Relaxed surfaces of TiHfO4 (C2/m)

Miller indices refer to the conventional cell with roughly a = 10.9 Å, b = 3.9 Å, c = 7.8 Å, beta = 111.0°. A slab's termination, or an adsorbate's site, needn't be the most stable one. Unless it was free, the lattice is the bulk crystal's, which may come from another functional.

A (001) slab with H2O added as an adsorbate (2 H, 12 Hf, 49 O and 12 Ti atoms), relaxed in r2SCAN with the first 21 atoms held:
75
Lattice="-5.8342 5.4025 0 -5.8342 -5.4025 0 0 0 28.3387" pbc="T T F"
O -5.848 -3.349 6.303
O -7.792 2.053 6.305
O -3.904 2.052 6.304
O -7.791 -1.316 7.075
O -3.902 -1.316 7.075
O -5.847 4.086 7.076
Ti -5.851 -1.809 7.176
Ti -1.961 -1.81 7.177
Ti -3.907 3.592 7.175
O -9.737 0.197 7.625
O -5.847 0.197 7.629
O -1.957 0.197 7.627
Hf -5.847 -4.72 7.805
Hf -7.792 0.682 7.807
Hf -3.902 0.682 7.807
O -5.848 -2.726 8.738
O -7.794 2.676 8.74
O -3.903 2.676 8.739
O -5.845 -4.989 9.919
O -7.79 0.413 9.92
O -3.9 0.413 9.92
Hf -5.837 -3.04 10.775
Hf -3.899 2.342 10.772
Hf -7.788 2.367 10.769
O -7.787 -2.527 10.93
O -3.896 -2.525 10.934
O -5.84 2.872 10.933
O -9.72 -1.003 11.408
O -5.828 -1.005 11.433
O -1.937 -1.002 11.424
Ti -7.899 -0.65 11.516
Ti -5.942 4.762 11.523
Ti -4 -0.645 11.565
O -5.856 -4.281 12.372
O -7.821 1.129 12.37
O -3.914 1.116 12.381
O -7.777 -1.09 13.453
O -3.862 -1.109 13.5
O -5.8 4.307 13.455
Ti -5.721 -4.719 14.296
Ti -3.786 0.642 14.316
Ti -7.677 0.711 14.264
O -9.732 1.04 14.444
O -1.958 1.044 14.414
O -5.853 1.064 14.376
O -5.837 -2.846 14.91
Hf -7.78 -2.325 15.044
O -7.781 2.555 14.976
O -3.886 2.553 14.951
Hf -5.827 3.087 15.062
Hf -3.9 -2.346 15.212
O -7.732 -0.363 15.879
O -3.925 -0.355 15.922
O -5.856 5.035 15.892
O -7.731 -2.558 17.14
O -5.759 2.816 17.123
O -3.974 -2.594 17.223
Hf -7.795 -0.483 17.908
Hf -3.925 -0.664 18.035
O -9.724 0.011 17.99
O -1.972 -0.03 17.987
Hf -5.801 4.863 17.996
O -5.839 -0.082 18.196
Ti -1.944 1.792 18.597
Ti -5.756 1.935 18.691
O -7.711 1.449 18.779
O -5.977 -4.014 18.896
O -3.872 1.391 18.871
Ti -9.595 1.858 19.078
O -5.77 3.519 19.527
O -7.957 -1.852 19.553
O -3.761 -1.843 19.632
H -8.554 -1.596 20.264
O -9.712 0.894 20.646
H -10.537 0.585 21.027

A (001) slab with H2O added as an adsorbate (2 H, 12 Hf, 49 O and 12 Ti atoms), relaxed in r2SCAN with the first 21 atoms held:
75
Lattice="-5.8342 5.4025 0 -5.8342 -5.4025 0 0 0 28.3387" pbc="T T F"
O -5.848 -3.349 6.303
O -7.792 2.053 6.305
O -3.904 2.052 6.304
O -7.791 -1.316 7.075
O -3.902 -1.316 7.075
O -5.847 4.086 7.076
Ti -5.851 -1.809 7.176
Ti -1.961 -1.81 7.177
Ti -3.907 3.592 7.175
O -9.737 0.197 7.625
O -5.847 0.197 7.629
O -1.957 0.197 7.627
Hf -5.847 -4.72 7.805
Hf -7.792 0.682 7.807
Hf -3.902 0.682 7.807
O -5.848 -2.726 8.738
O -7.794 2.676 8.74
O -3.903 2.676 8.739
O -5.845 -4.989 9.919
O -7.79 0.413 9.92
O -3.9 0.413 9.92
Hf -5.839 -3.042 10.775
Hf -3.897 2.349 10.775
Hf -7.788 2.36 10.775
O -7.786 -2.53 10.932
O -3.896 -2.526 10.936
O -5.841 2.872 10.933
O -9.72 -1.004 11.409
O -5.828 -1.003 11.424
O -1.939 -1.003 11.424
Ti -7.896 -0.644 11.521
Ti -4.001 -0.641 11.545
Ti -5.944 4.761 11.522
O -5.858 -4.284 12.374
O -7.814 1.118 12.373
O -3.917 1.114 12.381
O -7.769 -1.103 13.453
O -3.871 -1.11 13.49
O -5.8 4.301 13.454
Ti -5.724 -4.733 14.298
Ti -3.785 0.648 14.317
Ti -7.673 0.671 14.293
O -9.735 1.025 14.438
O -5.846 1.038 14.399
O -1.961 1.034 14.404
O -5.832 -2.856 14.92
O -7.782 2.546 14.925
O -3.891 2.543 14.945
Hf -7.78 -2.336 15.055
Hf -3.891 -2.344 15.138
Hf -5.835 3.071 15.059
O -7.744 -0.386 15.89
O -3.889 -0.381 15.931
O -5.869 5.02 15.894
O -7.747 -2.62 17.112
O -5.845 2.785 17.113
O -3.892 -2.633 17.184
Hf -7.78 -0.585 17.981
Hf -3.889 -0.629 18.042
O -9.723 -0.078 18.034
Hf -5.832 4.819 17.995
O -5.828 -0.1 18.178
O -1.951 -0.093 18.169
Ti -7.787 -3.502 18.684
Ti -5.814 1.899 18.682
Ti -3.87 -3.536 18.834
O -7.759 1.377 18.829
O -3.889 1.39 18.809
O -5.859 -4.03 18.863
O -7.856 -1.918 19.529
O -5.784 3.474 19.531
O -3.884 -1.936 19.592
H -9.137 -0.08 20.741
O -9.701 0.707 20.775
H -10.584 0.371 20.97

A (001) slab with NH3 added as an adsorbate (3 H, 12 Hf, 1 N, 48 O and 12 Ti atoms), relaxed in r2SCAN with the first 21 atoms held:
76
Lattice="-5.8342 5.4025 0 -5.8342 -5.4025 0 0 0 28.3387" pbc="T T F"
O -5.848 -3.349 6.303
O -7.792 2.053 6.305
O -3.904 2.052 6.304
O -7.791 -1.316 7.075
O -3.902 -1.316 7.075
O -5.847 4.086 7.076
Ti -5.851 -1.809 7.176
Ti -1.961 -1.81 7.177
Ti -3.907 3.592 7.175
O -9.737 0.197 7.625
O -5.847 0.197 7.629
O -1.957 0.197 7.627
Hf -5.847 -4.72 7.805
Hf -7.792 0.682 7.807
Hf -3.902 0.682 7.807
O -5.848 -2.726 8.738
O -7.794 2.676 8.74
O -3.903 2.676 8.739
O -5.845 -4.989 9.919
O -7.79 0.413 9.92
O -3.9 0.413 9.92
Hf -5.842 -3.041 10.775
Hf -7.787 2.352 10.776
Hf -3.895 2.362 10.776
O -7.786 -2.526 10.934
O -3.897 -2.529 10.934
O -5.842 2.874 10.933
O -9.718 -1.003 11.424
O -5.829 -1.003 11.423
O -1.941 -1.003 11.412
Ti -7.889 -0.64 11.543
Ti -3.998 -0.638 11.524
Ti -5.949 4.763 11.521
O -5.868 -4.284 12.374
O -7.807 1.114 12.379
O -3.913 1.12 12.375
O -7.761 -1.109 13.484
O -3.86 -1.099 13.455
O -5.821 4.302 13.454
Ti -5.73 -4.737 14.301
Ti -7.675 0.645 14.317
Ti -3.781 0.667 14.304
O -9.738 1.03 14.407
O -5.849 1.028 14.41
O -1.958 1.023 14.436
O -5.836 -2.858 14.92
O -7.781 2.543 14.924
O -3.889 2.545 14.921
Hf -7.78 -2.346 15.129
Hf -3.89 -2.334 15.053
Hf -5.837 3.064 15.05
O -7.777 -0.383 15.928
O -3.908 -0.387 15.903
O -5.814 5.013 15.901
O -3.884 -2.629 17.103
O -5.824 2.772 17.103
O -7.776 -2.639 17.167
Hf -7.776 -0.654 18.037
Hf -3.887 -0.613 18.004
Hf -5.832 4.792 17.996
O -1.943 -0.118 18.117
O -9.716 -0.132 18.186
O -5.837 -0.129 18.184
Ti -3.87 -3.532 18.662
Ti -5.845 1.873 18.664
O -5.804 -4.038 18.804
Ti -7.775 -3.561 18.822
O -7.776 1.365 18.804
O -3.913 1.363 18.82
O -3.858 -1.971 19.533
O -5.874 3.437 19.532
O -7.774 -1.954 19.593
H -1.676 -0.095 20.872
N -1.895 0.898 20.884
H -7.022 -4.027 21.43
H -2.785 1.018 21.354

A (001) slab with NH3 added as an adsorbate (3 H, 12 Hf, 1 N, 48 O and 12 Ti atoms), relaxed in r2SCAN with the first 21 atoms held:
76
Lattice="-5.8342 5.4025 0 -5.8342 -5.4025 0 0 0 28.3387" pbc="T T F"
O -5.848 -3.349 6.303
O -7.792 2.053 6.305
O -3.904 2.052 6.304
O -7.791 -1.316 7.075
O -3.902 -1.316 7.075
O -5.847 4.086 7.076
Ti -5.851 -1.809 7.176
Ti -1.961 -1.81 7.177
Ti -3.907 3.592 7.175
O -9.737 0.197 7.625
O -5.847 0.197 7.629
O -1.957 0.197 7.627
Hf -5.847 -4.72 7.805
Hf -7.792 0.682 7.807
Hf -3.902 0.682 7.807
O -5.848 -2.726 8.738
O -7.794 2.676 8.74
O -3.903 2.676 8.739
O -5.845 -4.989 9.919
O -7.79 0.413 9.92
O -3.9 0.413 9.92
Hf -5.834 -3.042 10.783
Hf -3.897 2.345 10.787
Hf -7.793 2.358 10.784
O -7.784 -2.54 10.94
O -3.896 -2.529 10.948
O -5.845 2.866 10.938
O -9.72 -1.007 11.396
O -5.83 -1.003 11.421
O -1.941 -1.002 11.422
Ti -7.89 -0.643 11.504
Ti -3.997 -0.617 11.541
Ti -5.94 4.763 11.504
O -5.843 -4.298 12.381
O -7.819 1.102 12.381
O -3.92 1.103 12.388
O -7.782 -1.122 13.437
O -5.794 4.283 13.437
O -3.874 -1.125 13.494
Ti -5.733 -4.791 14.314
Ti -7.699 0.607 14.313
Ti -3.799 0.57 14.406
O -5.858 0.953 14.426
O -1.945 0.956 14.429
O -9.735 0.953 14.491
O -5.82 -2.889 14.848
O -7.793 2.511 14.845
O -3.891 2.49 14.914
Hf -7.775 -2.404 14.985
Hf -5.839 3.004 14.985
Hf -3.889 -2.369 15.092
O -7.759 -0.482 15.922
O -5.851 4.92 15.923
O -3.879 -0.446 15.981
O -7.689 -2.769 17.006
O -5.92 2.634 17.004
O -3.887 -2.681 17.136
Hf -7.765 -0.872 18.001
Hf -5.845 4.53 18.003
Hf -3.885 -0.888 18.322
O -9.721 -0.461 18.297
O -5.837 -0.417 18.435
O -1.935 -0.416 18.444
O -3.886 1.243 18.407
O -5.829 -4.252 18.545
O -7.779 1.149 18.546
Ti -9.719 1.555 18.536
Ti -5.827 1.622 18.496
Ti -1.942 1.623 18.498
O -7.794 -2.326 19.487
O -5.814 3.074 19.487
O -3.886 -2.514 19.653
N -3.896 -0.24 20.696
H -3.895 0.738 20.971
H -4.709 -0.695 21.097
H -3.093 -0.699 21.11

A (001) slab with NH3 added as an adsorbate (3 H, 12 Hf, 1 N, 48 O and 12 Ti atoms), relaxed in r2SCAN with the first 21 atoms held:
76
Lattice="-5.8342 5.4025 0 -5.8342 -5.4025 0 0 0 28.3387" pbc="T T F"
O -5.848 -3.349 6.303
O -7.792 2.053 6.305
O -3.904 2.052 6.304
O -7.791 -1.316 7.075
O -3.902 -1.316 7.075
O -5.847 4.086 7.076
Ti -5.851 -1.809 7.176
Ti -1.961 -1.81 7.177
Ti -3.907 3.592 7.175
O -9.737 0.197 7.625
O -5.847 0.197 7.629
O -1.957 0.197 7.627
Hf -5.847 -4.72 7.805
Hf -7.792 0.682 7.807
Hf -3.902 0.682 7.807
O -5.848 -2.726 8.738
O -7.794 2.676 8.74
O -3.903 2.676 8.739
O -5.845 -4.989 9.919
O -7.79 0.413 9.92
O -3.9 0.413 9.92
Hf -5.844 -3.036 10.769
Hf -7.788 2.342 10.774
Hf -3.892 2.364 10.774
O -7.785 -2.526 10.936
O -3.896 -2.53 10.935
O -5.842 2.876 10.931
O -9.718 -1.005 11.432
O -5.828 -1.002 11.422
O -1.94 -1.002 11.409
Ti -4 -0.641 11.521
Ti -5.955 4.755 11.516
Ti -7.89 -0.643 11.565
O -5.873 -4.275 12.372
O -7.803 1.115 12.381
O -3.913 1.122 12.371
O -7.751 -1.109 13.501
O -3.862 -1.093 13.453
O -5.83 4.313 13.457
Ti -5.734 -4.696 14.269
Ti -7.672 0.633 14.321
Ti -3.775 0.684 14.293
O -5.843 1.036 14.424
O -1.954 1.04 14.44
O -9.745 1.05 14.386
O -7.775 2.551 14.925
O -3.895 2.556 14.907
O -5.835 -2.849 14.97
Hf -5.838 3.075 15.044
Hf -3.88 -2.323 15.053
Hf -7.791 -2.35 15.212
O -7.81 -0.356 15.93
O -3.885 -0.374 15.894
O -5.809 5.037 15.892
O -3.799 -2.602 17.107
O -5.812 2.827 17.134
O -7.864 -2.606 17.213
Hf -5.84 4.912 17.922
Hf -7.804 -0.703 18.047
Hf -3.862 -0.575 17.984
O -5.855 -0.076 18.01
O -1.944 -0.048 18.125
O -9.715 -0.129 18.225
Ti -5.837 1.769 18.581
O -5.75 -3.963 18.718
Ti -3.831 -3.497 18.673
O -4.019 1.379 18.832
O -7.749 1.365 18.861
Ti -7.705 -3.584 19.098
O -3.848 -1.922 19.522
O -5.941 3.516 19.565
O -7.64 -1.895 19.656
H -6.48 3.767 20.323
N -1.964 0.89 20.784
H -2.484 0.038 20.952
H -1.868 1.4 21.654

A (001) slab with NH3 added as an adsorbate (3 H, 12 Hf, 1 N, 48 O and 12 Ti atoms), relaxed in r2SCAN with the first 21 atoms held:
76
Lattice="-5.8342 5.4025 0 -5.8342 -5.4025 0 0 0 28.3387" pbc="T T F"
O -5.848 -3.349 6.303
O -7.792 2.053 6.305
O -3.904 2.052 6.304
O -7.791 -1.316 7.075
O -3.902 -1.316 7.075
O -5.847 4.086 7.076
Ti -5.851 -1.809 7.176
Ti -1.961 -1.81 7.177
Ti -3.907 3.592 7.175
O -9.737 0.197 7.625
O -5.847 0.197 7.629
O -1.957 0.197 7.627
Hf -5.847 -4.72 7.805
Hf -7.792 0.682 7.807
Hf -3.902 0.682 7.807
O -5.848 -2.726 8.738
O -7.794 2.676 8.74
O -3.903 2.676 8.739
O -5.845 -4.989 9.919
O -7.79 0.413 9.92
O -3.9 0.413 9.92
Hf -5.842 -3.043 10.776
Hf -7.786 2.35 10.776
Hf -3.895 2.36 10.776
O -7.786 -2.528 10.936
O -3.896 -2.53 10.935
O -5.842 2.873 10.934
O -9.718 -1.003 11.422
O -5.829 -1.003 11.421
O -1.941 -1.003 11.41
Ti -7.891 -0.641 11.542
Ti -4 -0.64 11.521
Ti -5.951 4.761 11.52
O -5.868 -4.285 12.374
O -7.806 1.112 12.38
O -3.913 1.118 12.375
O -7.76 -1.112 13.485
O -3.86 -1.102 13.454
O -5.822 4.299 13.454
Ti -5.729 -4.74 14.299
Ti -7.673 0.641 14.316
Ti -3.781 0.663 14.302
O -9.737 1.026 14.406
O -5.847 1.024 14.409
O -1.957 1.018 14.437
O -5.836 -2.86 14.916
O -7.78 2.54 14.923
O -3.889 2.543 14.917
Hf -5.836 3.061 15.05
Hf -7.779 -2.351 15.129
Hf -3.889 -2.339 15.051
O -7.775 -0.387 15.929
O -3.911 -0.393 15.902
O -5.808 5.008 15.901
O -3.888 -2.637 17.101
O -5.825 2.765 17.102
O -7.777 -2.646 17.166
Hf -7.775 -0.662 18.037
Hf -3.886 -0.619 18
Hf -5.831 4.784 17.997
O -1.942 -0.123 18.105
O -9.715 -0.14 18.192
O -5.836 -0.137 18.193
Ti -3.871 -3.539 18.66
Ti -5.845 1.865 18.662
O -5.805 -4.046 18.806
Ti -7.774 -3.568 18.822
O -7.776 1.36 18.794
O -3.912 1.356 18.814
O -3.848 -1.978 19.531
O -5.876 3.428 19.532
O -7.774 -1.963 19.593
H -1.799 -0.154 20.825
N -1.922 0.854 20.873
H -7 -4.163 21.427
H -2.792 1.041 21.356

A (001) slab (12 Hf, 48 O and 12 Ti atoms), relaxed in r2SCAN with the first 21 atoms held:
72
Lattice="-5.8342 5.4025 0 -5.8342 -5.4025 0 0 0 28.3387" pbc="T T F"
O -5.848 -3.349 6.303
O -7.792 2.053 6.305
O -3.904 2.052 6.304
O -7.791 -1.316 7.075
O -3.902 -1.316 7.075
O -5.847 4.086 7.076
Ti -5.851 -1.809 7.176
Ti -1.961 -1.81 7.177
Ti -3.907 3.592 7.175
O -9.737 0.197 7.625
O -5.847 0.197 7.629
O -1.957 0.197 7.627
Hf -5.847 -4.72 7.805
Hf -7.792 0.682 7.807
Hf -3.902 0.682 7.807
O -5.848 -2.726 8.738
O -7.794 2.676 8.74
O -3.903 2.676 8.739
O -5.845 -4.989 9.919
O -7.79 0.413 9.92
O -3.9 0.413 9.92
Hf -5.841 -3.047 10.778
Hf -7.786 2.356 10.779
Hf -3.897 2.356 10.778
O -7.786 -2.531 10.936
O -3.897 -2.531 10.937
O -5.841 2.872 10.936
O -9.719 -1.003 11.415
O -5.829 -1.003 11.415
O -1.94 -1.003 11.415
Ti -7.891 -0.639 11.524
Ti -4.002 -0.639 11.523
Ti -5.946 4.764 11.523
O -5.862 -4.291 12.378
O -7.806 1.112 12.379
O -3.917 1.112 12.378
O -7.759 -1.111 13.46
O -3.87 -1.111 13.46
O -5.815 4.291 13.46
Ti -5.73 -4.763 14.314
Ti -7.675 0.64 14.315
Ti -3.786 0.64 14.314
O -9.736 1.004 14.423
O -5.847 1.004 14.423
O -1.957 1.004 14.423
O -5.835 -2.871 14.902
O -7.78 2.532 14.902
O -3.89 2.532 14.902
Hf -7.78 -2.355 15.059
Hf -3.89 -2.355 15.059
Hf -5.835 3.047 15.059
O -7.775 -0.413 15.919
O -3.886 -0.413 15.919
O -5.83 4.989 15.919
O -7.775 -2.678 17.099
O -3.886 -2.678 17.099
O -5.83 2.725 17.099
Hf -7.774 -0.685 18.033
Hf -3.885 -0.685 18.033
Hf -5.83 4.718 18.033
O -9.719 -0.201 18.217
O -5.83 -0.201 18.217
O -1.94 -0.201 18.216
Ti -7.774 -3.594 18.661
Ti -3.884 -3.594 18.661
Ti -5.829 1.808 18.661
O -5.83 -4.087 18.759
O -7.774 1.315 18.758
O -3.885 1.315 18.759
O -7.774 -2.056 19.535
O -3.884 -2.056 19.535
O -5.829 3.346 19.534
